Relaxed surfaces of NaCaTa2N4 (R-3m)

Miller indices refer to the conventional cell with roughly a = 3.1 Å, c = 34.0 Å. A slab's termination, or an adsorbate's site, needn't be the most stable one. Unless it was free, the lattice is the bulk crystal's, which may come from another functional.

A (0001) slab (2 Ca, 8 N, 2 Na and 4 Ta atoms), relaxed in PBEsol:
16
Lattice="3.1222 0 0 0 5.4077 0 0 0 26.1881" pbc="T T F"
Na 0 5.388 7.637
N 1.561 0.878 9.223
N 0 3.623 9.291
Ta 0 1.82 10.26
Ta 1.561 4.497 10.315
N 0 0.01 11.511
N 1.561 2.695 11.501
Ca 1.561 0.901 13.094
Ca 0 3.605 13.094
N 0 1.793 14.677
N 1.561 4.515 14.687
Ta 1.561 2.714 15.873
Ta 0 5.39 15.928
N 0 3.587 16.897
N 1.561 0.924 16.965
Na 0 1.822 18.551

A (0001) slab (1 Ca, 4 N, 1 Na and 2 Ta atoms), relaxed in PBEsol with the first 3 atoms held:
8
Lattice="3.1222 0 0 -1.5611 2.7039 0 0 0 24.4737" pbc="T T F"
Ca 0 0 11.38
N 1.561 0.901 12.968
Ta 0 1.803 14.172
N 0 0 7.651
Ta 1.561 0.901 8.531
N 0 1.803 9.818
N 0 0 15.283
Na 1.561 0.901 16.912

A (01-18) slab (5 Ca, 20 N, 5 Na and 10 Ta atoms), relaxed in PBEsol:
40
Lattice="3.1222 0 0 0 13.2935 0 0 0 24.4517" pbc="T T F"
N 0 3.918 7.538
Na 1.561 5.933 7.489
Ca 1.561 12.691 7.517
N 0 10.72 7.6
N 0 1.153 7.76
Ta 1.561 2.722 7.861
N 0 7.946 7.875
Ta 1.561 9.351 7.923
N 1.561 2.589 9.793
N 1.561 9.329 9.859
N 1.561 12.933 9.937
Ta 0 1.074 9.955
Na 0 4.483 9.989
Ta 0 7.662 10.009
Ca 0 11.21 9.989
N 1.561 6.406 10.07
N 0 1.115 12.081
N 0 7.87 12.095
Ta 1.561 13.041 12.124
Na 1.561 3.027 12.226
Ca 1.561 9.674 12.226
Ta 1.561 6.307 12.327
N 0 4.94 12.371
N 0 11.478 12.356
Ta 0 11.686 14.442
N 1.561 12.942 14.382
Na 0 1.572 14.463
Ta 0 4.981 14.496
N 1.561 6.416 14.515
Ca 0 8.138 14.463
N 1.561 10.019 14.593
N 1.561 3.466 14.658
Ta 1.561 9.998 16.529
Ta 1.561 3.333 16.591
N 0 11.403 16.577
N 0 4.902 16.691
N 0 2.137 16.914
Ca 1.561 6.657 16.935
N 0 8.628 16.851
Na 1.561 0.122 16.962

A (0 1 -1 11) slab (12 Ca, 48 N, 12 Na and 24 Ta atoms), relaxed in PBEsol:
96
Lattice="6.2443 0 0 1.5611 14.9338 0 0 0 27.1524" pbc="T T F"
Na 6.245 0.407 7.347
N 1.546 2.002 8.021
N 4.698 2.003 8.02
N 1.565 4.768 8.17
N 4.679 4.768 8.172
Ta 3.122 3.327 8.265
Ta 6.244 3.41 8.293
Ca 3.122 6.688 8.381
Ca 6.245 6.707 8.388
N 1.563 8.381 8.889
N 4.683 8.386 8.881
N 1.561 11.138 9.08
N 4.683 11.135 9.1
Ta 3.123 9.893 9.231
Ta 6.242 9.895 9.232
Na 3.145 13.021 9.472
Na 6.221 13.022 9.472
N 6.245 0.071 9.847
N 3.122 0.075 9.938
Ta 1.57 1.324 10.022
Ta 4.675 1.325 10.022
N 3.122 2.989 10.168
N 6.244 3.012 10.186
Ca 1.566 4.851 10.606
Ca 4.678 4.851 10.603
N 3.123 6.564 10.826
N 6.243 6.563 10.828
Ta 1.561 7.956 11.085
Ta 4.682 7.956 11.09
N 3.121 9.473 11.12
N 6.245 9.473 11.12
Na 1.561 11.337 11.614
Na 4.683 11.33 11.624
N 3.122 13.212 11.955
N 6.244 13.213 11.956
N 1.557 1.186 12.12
N 4.688 1.186 12.121
Ta 1.561 14.526 12.149
Ta 4.683 14.521 12.15
Ca 3.122 2.962 12.572
Ca 6.245 2.965 12.572
N 1.561 4.723 12.934
N 4.683 4.726 12.932
Ta 3.119 6.261 13.045
Ta 6.247 6.26 13.043
N 1.561 7.692 13.134
N 4.683 7.695 13.13
Na 3.12 9.549 13.576
Na 6.246 9.549 13.576
N 1.561 11.406 14.018
N 4.683 11.403 14.023
Ta 3.12 12.838 14.11
Ta 6.248 12.837 14.108
N 1.561 14.374 14.218
N 4.684 14.371 14.22
Ca 1.561 1.199 14.58
Ca 4.684 1.202 14.581
N 3.118 2.978 15.032
N 6.248 2.978 15.032
Ta 1.561 4.571 15.003
Ta 4.684 4.576 15.002
N 3.123 5.885 15.196
N 6.244 5.885 15.197
Na 1.561 7.761 15.538
Na 4.684 7.768 15.529
N 3.121 9.624 16.032
N 6.245 9.625 16.033
Ta 1.561 11.141 16.067
Ta 4.684 11.142 16.062
N 3.123 12.534 16.325
N 6.244 12.533 16.326
Ca 1.557 14.246 16.547
Ca 4.688 14.246 16.549
N 1.561 1.152 16.966
N 4.683 1.175 16.985
Ta 3.13 2.839 17.13
Ta 6.236 2.84 17.131
N 4.683 4.089 17.215
N 1.561 4.092 17.305
Na 3.146 6.076 17.681
Na 6.221 6.077 17.68
Ta 3.124 9.202 17.921
Ta 6.243 9.204 17.921
N 1.561 7.96 18.072
N 4.683 7.962 18.053
N 1.559 10.716 18.263
N 4.684 10.712 18.271
Ca 3.122 12.39 18.765
Ca 6.244 12.409 18.772
Ta 1.561 0.753 18.859
Ta 4.683 0.836 18.888
N 1.557 14.329 18.982
N 4.687 14.33 18.981
N 3.107 2.161 19.132
N 6.259 2.161 19.131
Na 1.56 3.756 19.805

A (01-15) slab (10 Ca, 40 N, 10 Na and 20 Ta atoms), relaxed in PBEsol:
80
Lattice="6.2443 0 0 1.5611 12.0431 0 0 0 27.5572" pbc="T T F"
Ca 4.685 3.049 7.182
N 6.184 1.448 7.741
N 3.178 1.46 7.755
Ta 1.569 0.309 8.329
Ta 4.683 0.161 8.39
Na 6.243 8.92 8.602
Na 3.123 8.953 8.6
N 1.58 10.892 8.627
N 4.657 10.898 8.607
N 1.561 6.968 8.936
N 4.685 7.033 9.03
N 4.684 4.304 9.371
Ta 3.129 5.88 9.514
Ta 6.239 5.879 9.512
N 1.563 4.365 9.783
Ca 3.103 2.635 9.875
Ca 6.267 2.633 9.869
N 1.563 0.696 10.219
N 4.685 0.642 10.261
Ta 1.564 11.086 10.743
Ta 4.679 11.1 10.763
N 3.121 9.879 11.05
N 6.245 9.881 11.051
Na 1.561 7.988 11.314
Na 4.683 7.99 11.323
N 3.14 6.089 11.449
N 6.228 6.088 11.449
Ta 1.558 4.665 11.905
Ta 4.686 4.663 11.994
N 3.122 3.237 12.171
N 6.244 3.233 12.166
Ca 1.561 1.475 12.503
Ca 4.684 1.468 12.495
N 1.563 11.701 12.758
N 4.683 11.715 12.755
Ta 3.118 10.234 13.278
Ta 6.249 10.237 13.275
N 1.562 8.851 13.551
N 4.681 8.899 13.575
Na 3.122 6.984 13.779
Na 6.244 6.984 13.779
N 1.563 5.07 13.982
N 4.682 5.117 14.006
Ta 3.126 3.734 14.279
Ta 6.24 3.731 14.282
N 1.562 2.254 14.802
N 4.682 2.268 14.799
Ca 3.123 0.45 15.054
Ca 6.243 0.457 15.062
N 3.122 10.731 15.387
N 6.244 10.735 15.391
Ta 1.558 9.305 15.563
Ta 4.687 9.303 15.652
N 3.105 7.88 16.108
N 6.26 7.88 16.108
Na 1.561 5.979 16.234
Na 4.684 5.98 16.243
N 3.123 4.089 16.507
N 6.244 4.087 16.506
Ta 1.565 2.869 16.794
Ta 4.681 2.882 16.814
N 3.121 1.229 17.338
N 6.242 1.283 17.297
Ca 3.141 11.333 17.682
Ca 6.221 11.335 17.688
N 4.681 9.604 17.774
Ta 3.115 8.088 18.043
Ta 6.25 8.089 18.046
N 1.56 9.664 18.186
N 1.559 6.935 18.528
N 4.683 7.001 18.621
N 4.665 3.077 18.93
N 1.587 3.07 18.95
Na 3.122 5.015 18.957
Na 6.246 5.048 18.955
Ta 3.115 1.616 19.228
Ta 6.245 1.764 19.167
N 1.505 0.465 19.802
N 4.744 0.477 19.816
Ca 1.559 10.919 20.375
